Relaxed structures from a DFT study of CH3C(C)(CH2)NH2 adsorbed on Co(0001)

They can include metastable forms and reference structures, such as a clean host or a free molecule. Learned potentials proposed many of the starting structures, and made any amorphous part.

A slab (C4Co64H7N, net moment 102 μB), relaxed in rev-vdW-DF2 with the first 32 atoms held:
76
Lattice="9.913 0 0 -4.9565 8.5849 0 0 0 22.5" pbc="T T F"
Co 0 1.431 6
Co 2.478 1.431 6
Co 4.957 1.431 6
Co 7.435 1.431 6
Co -1.239 3.577 6
Co 1.239 3.577 6
Co 3.717 3.577 6
Co 6.196 3.577 6
Co -2.478 5.723 6
Co 0 5.723 6
Co 2.478 5.723 6
Co 4.957 5.723 6
Co -3.717 7.87 6
Co -1.239 7.87 6
Co 1.239 7.87 6
Co 3.717 7.87 6
Co 1.239 0.715 8.001
Co 3.717 0.715 8.001
Co 6.196 0.715 8.001
Co 8.674 0.715 8.001
Co 0 2.862 8.001
Co 2.478 2.862 8.001
Co 4.957 2.862 8.001
Co 7.435 2.862 8.001
Co -1.239 5.008 8.001
Co 1.239 5.008 8.001
Co 3.717 5.008 8.001
Co 6.196 5.008 8.001
Co -2.478 7.154 8.001
Co 0 7.154 8.001
Co 2.478 7.154 8.001
Co 4.957 7.154 8.001
Co 0.017 1.422 10.05
Co 2.479 1.429 10.01
Co 7.446 1.428 10.031
Co -1.249 3.576 10.031
Co 1.217 3.579 10
Co -2.481 5.718 10.037
Co 0.002 5.722 10.044
Co 2.483 5.711 10.048
Co -1.246 7.852 10.014
Co 1.238 7.861 10.025
Co 3.724 7.867 10.038
Co 4.961 1.444 10.05
Co 3.759 3.576 10.053
Co 6.189 3.569 10.051
Co 4.954 5.729 10.051
Co -3.708 7.881 10.056
Co 2.45 2.97 11.914
Co 3.748 0.673 11.976
Co 6.218 0.686 11.953
Co 8.696 0.712 11.986
Co 7.443 2.848 11.974
Co -0.04 2.863 11.954
Co -1.25 5.008 11.978
Co 1.215 5.007 11.997
Co 3.708 5.02 12.028
Co 6.194 5.014 11.974
Co -2.476 7.132 11.982
Co -0.002 7.16 11.971
Co 2.482 7.169 11.966
Co 4.971 7.175 11.985
Co 1.255 0.744 12.114
Co 5.009 2.83 12.106
C 2.611 1.572 13.128
C 2.62 3.951 13.717
H 3.394 4.705 14.023
C 3.055 2.535 14.232
N 4.552 2.557 14.161
H 1.674 4.272 14.19
H 4.932 1.649 14.455
H 4.937 3.279 14.782
H 1.421 2.182 15.599
C 2.52 2.193 15.618
H 2.864 1.193 15.925
H 2.851 2.938 16.36

A slab (C4Co64H7N, net moment 102.4 μB), relaxed in rev-vdW-DF2 with the first 32 atoms held:
76
Lattice="9.913 0 0 -4.9565 8.5849 0 0 0 22.5" pbc="T T F"
Co 0 1.431 6
Co 2.478 1.431 6
Co 4.957 1.431 6
Co 7.435 1.431 6
Co -1.239 3.577 6
Co 1.239 3.577 6
Co 3.717 3.577 6
Co 6.196 3.577 6
Co -2.478 5.723 6
Co 0 5.723 6
Co 2.478 5.723 6
Co 4.957 5.723 6
Co -3.717 7.87 6
Co -1.239 7.87 6
Co 1.239 7.87 6
Co 3.717 7.87 6
Co 1.239 0.715 8.001
Co 3.717 0.715 8.001
Co 6.196 0.715 8.001
Co 8.674 0.715 8.001
Co 0 2.862 8.001
Co 2.478 2.862 8.001
Co 4.957 2.862 8.001
Co 7.435 2.862 8.001
Co -1.239 5.008 8.001
Co 1.239 5.008 8.001
Co 3.717 5.008 8.001
Co 6.196 5.008 8.001
Co -2.478 7.154 8.001
Co 0 7.154 8.001
Co 2.478 7.154 8.001
Co 4.957 7.154 8.001
Co 0.012 1.442 10.033
Co 7.428 1.419 10.041
Co -1.239 3.567 10.026
Co 3.723 3.568 10.033
Co 6.199 3.572 10.033
Co -2.476 5.727 10.029
Co 0.016 5.705 10.026
Co 2.473 5.711 10.042
Co 4.958 5.721 10.028
Co -3.717 7.867 10.047
Co -1.254 7.892 9.995
Co 1.249 7.885 10.044
Co 3.732 7.88 10.004
Co 2.488 1.44 10.053
Co 4.97 1.414 10.071
Co 1.245 3.587 10.055
Co 8.704 0.709 11.948
Co -0.11 7.123 11.936
Co 1.224 0.726 11.976
Co 3.704 0.693 12.019
Co 0.01 2.881 11.986
Co 2.475 2.88 11.988
Co 4.953 2.863 11.97
Co 7.435 2.858 11.964
Co -1.256 4.96 11.956
Co 3.729 4.988 11.972
Co 6.192 5.002 11.967
Co -2.491 7.139 12
Co 2.541 7.115 11.989
Co 4.953 7.147 11.972
Co 6.24 0.742 12.101
Co 1.23 5.074 12.141
C 1.204 6.695 13.177
C -0.872 7.856 13.733
H 3.797 0.319 14.017
N 6.247 0.286 14.165
H -1.613 7.194 14.216
C 0.572 7.561 14.262
H 7.223 0.175 14.464
H 5.806 0.995 14.764
H 0.071 5.991 15.657
C 0.604 6.953 15.659
H 1.643 6.764 15.971
H 0.119 7.622 16.387

A slab (C4Co64H7N, net moment 102.1 μB), relaxed in rev-vdW-DF2 with the first 32 atoms held:
76
Lattice="9.913 0 0 -4.9565 8.5849 0 0 0 22.5" pbc="T T F"
Co 0 1.431 6
Co 2.478 1.431 6
Co 4.957 1.431 6
Co 7.435 1.431 6
Co -1.239 3.577 6
Co 1.239 3.577 6
Co 3.717 3.577 6
Co 6.196 3.577 6
Co -2.478 5.723 6
Co 0 5.723 6
Co 2.478 5.723 6
Co 4.957 5.723 6
Co -3.717 7.87 6
Co -1.239 7.87 6
Co 1.239 7.87 6
Co 3.717 7.87 6
Co 1.239 0.715 8.001
Co 3.717 0.715 8.001
Co 6.196 0.715 8.001
Co 8.674 0.715 8.001
Co 0 2.862 8.001
Co 2.478 2.862 8.001
Co 4.957 2.862 8.001
Co 7.435 2.862 8.001
Co -1.239 5.008 8.001
Co 1.239 5.008 8.001
Co 3.717 5.008 8.001
Co 6.196 5.008 8.001
Co -2.478 7.154 8.001
Co 0 7.154 8.001
Co 2.478 7.154 8.001
Co 4.957 7.154 8.001
Co -0.011 1.435 10.019
Co 2.503 1.435 10.018
Co 4.97 1.432 10.033
Co 7.431 1.432 10.031
Co 6.202 3.578 10.041
Co -2.479 5.721 10.043
Co 0.003 5.718 10.036
Co 2.486 5.719 10.037
Co 4.969 5.722 10.04
Co -3.712 7.863 10.017
Co -1.242 7.862 10.038
Co 1.245 7.864 10.037
Co 3.731 7.862 10.037
Co -1.227 3.578 10.054
Co 1.244 3.568 10.061
Co 3.716 3.578 10.051
Co 8.634 0.712 11.942
Co 1.248 0.81 11.933
Co 3.765 0.713 11.951
Co 6.2 0.706 11.979
Co -0.007 2.845 12.04
Co 2.492 2.851 12.03
Co 4.964 2.866 11.98
Co 7.435 2.863 11.982
Co -1.242 5.018 11.982
Co 1.242 5.024 11.973
Co 3.728 5.022 11.979
Co 6.2 4.994 11.986
Co -0.003 7.15 11.977
Co 2.488 7.151 11.979
Co -2.465 7.161 12.055
Co 4.946 7.16 12.058
C -3.719 8.016 13.161
C 1.229 1.79 13.732
H 0.339 2.355 14.098
H 2.123 2.352 14.092
C 1.21 0.343 14.388
H 9.075 0.326 14.582
H 3.359 0.286 14.721
N -0.01 0.203 15.182
C 2.426 0.13 15.286
H 4.887 7.834 15.555
H -2.519 7.684 15.673
H 2.386 0.833 16.131

A slab (C4Co64H7N, net moment 102.1 μB), relaxed in rev-vdW-DF2 with the first 32 atoms held:
76
Lattice="9.913 0 0 -4.9565 8.5849 0 0 0 22.5" pbc="T T F"
Co 0 1.431 6
Co 2.478 1.431 6
Co 4.957 1.431 6
Co 7.435 1.431 6
Co -1.239 3.577 6
Co 1.239 3.577 6
Co 3.717 3.577 6
Co 6.196 3.577 6
Co -2.478 5.723 6
Co 0 5.723 6
Co 2.478 5.723 6
Co 4.957 5.723 6
Co -3.717 7.87 6
Co -1.239 7.87 6
Co 1.239 7.87 6
Co 3.717 7.87 6
Co 1.239 0.715 8.001
Co 3.717 0.715 8.001
Co 6.196 0.715 8.001
Co 8.674 0.715 8.001
Co 0 2.862 8.001
Co 2.478 2.862 8.001
Co 4.957 2.862 8.001
Co 7.435 2.862 8.001
Co -1.239 5.008 8.001
Co 1.239 5.008 8.001
Co 3.717 5.008 8.001
Co 6.196 5.008 8.001
Co -2.478 7.154 8.001
Co 0 7.154 8.001
Co 2.478 7.154 8.001
Co 4.957 7.154 8.001
Co 0.002 1.425 10.029
Co 2.486 1.425 10.029
Co 4.962 1.42 10.033
Co 7.436 1.433 10.034
Co -1.235 3.576 10.036
Co 1.244 3.573 10.022
Co 3.731 3.583 10.04
Co 6.2 3.579 10.035
Co -2.481 5.721 10.047
Co 0.003 5.72 10.033
Co 4.951 5.705 10.04
Co -3.693 7.862 10.013
Co -1.229 7.864 10.044
Co 1.252 7.858 10.039
Co 3.691 7.859 10.033
Co 2.498 5.737 10.082
Co 2.466 2.823 11.946
Co 4.98 7.244 11.944
Co 1.249 0.72 11.964
Co 3.724 0.709 11.982
Co 6.202 0.717 11.974
Co 8.678 0.726 11.97
Co 4.977 2.821 11.961
Co -0.002 2.861 11.973
Co 7.434 2.875 11.978
Co -1.246 5.008 11.98
Co 1.212 5.006 11.951
Co 0.017 7.147 11.977
Co -2.454 7.167 11.989
Co 3.66 4.93 12.101
Co 6.233 4.986 12.064
Co 2.495 7.19 12.125
C 5.032 5.861 13.126
C 3.218 7.235 14.04
N 3.3 4.805 14.164
C 4.139 6.032 14.345
H 3.72 8.166 14.345
H 2.351 4.898 14.543
H 3.748 3.97 14.556
H 2.275 7.168 14.615
C 4.848 6.1 15.691
H 5.505 6.982 15.716
H 5.473 5.207 15.848
H 4.117 6.182 16.51

A slab (C4Co64H7N, net moment 102.2 μB), relaxed in rev-vdW-DF2 with the first 32 atoms held:
76
Lattice="9.913 0 0 -4.9565 8.5849 0 0 0 22.5" pbc="T T F"
Co 0 1.431 6
Co 2.478 1.431 6
Co 4.957 1.431 6
Co 7.435 1.431 6
Co -1.239 3.577 6
Co 1.239 3.577 6
Co 3.717 3.577 6
Co 6.196 3.577 6
Co -2.478 5.723 6
Co 0 5.723 6
Co 2.478 5.723 6
Co 4.957 5.723 6
Co -3.717 7.87 6
Co -1.239 7.87 6
Co 1.239 7.87 6
Co 3.717 7.87 6
Co 1.239 0.715 8.001
Co 3.717 0.715 8.001
Co 6.196 0.715 8.001
Co 8.674 0.715 8.001
Co 0 2.862 8.001
Co 2.478 2.862 8.001
Co 4.957 2.862 8.001
Co 7.435 2.862 8.001
Co -1.239 5.008 8.001
Co 1.239 5.008 8.001
Co 3.717 5.008 8.001
Co 6.196 5.008 8.001
Co -2.478 7.154 8.001
Co 0 7.154 8.001
Co 2.478 7.154 8.001
Co 4.957 7.154 8.001
Co 0.006 1.429 10.032
Co 2.487 1.429 10.029
Co 4.965 1.427 10.028
Co 7.436 1.438 10.043
Co -1.235 3.588 10.029
Co 1.245 3.573 10.034
Co 3.717 3.584 10.016
Co 0.002 5.726 10.037
Co 2.481 5.731 10.03
Co -3.713 7.865 10.026
Co -1.235 7.864 10.031
Co 1.245 7.876 10.046
Co 3.722 7.869 10.033
Co 6.197 3.583 10.051
Co -2.477 5.699 10.072
Co 4.972 5.709 10.053
Co -2.464 7.167 11.949
Co 1.251 0.711 11.969
Co 3.719 0.706 11.972
Co 6.206 0.719 11.99
Co 8.685 0.698 11.972
Co 0.029 2.84 11.977
Co 4.866 2.814 12.009
Co 2.484 2.854 11.969
Co -1.183 4.998 12.021
Co 1.267 5.009 11.965
Co 3.687 5.013 11.961
Co 0.004 7.162 11.975
Co 2.48 7.162 11.982
Co 4.946 7.175 11.96
Co 7.545 2.845 12.053
Co 6.169 5.067 12.127
C 6.139 3.321 13.135
C -1.62 3.789 13.821
H -1.095 4.778 13.967
N 6.4 5.307 14.222
C 6.832 3.884 14.341
H -1.02 3.051 14.374
H 5.473 5.455 14.633
H -2.849 5.983 14.618
H 6.855 2.179 15.652
C 6.572 3.241 15.69
H 5.503 3.299 15.944
H 7.162 3.737 16.477
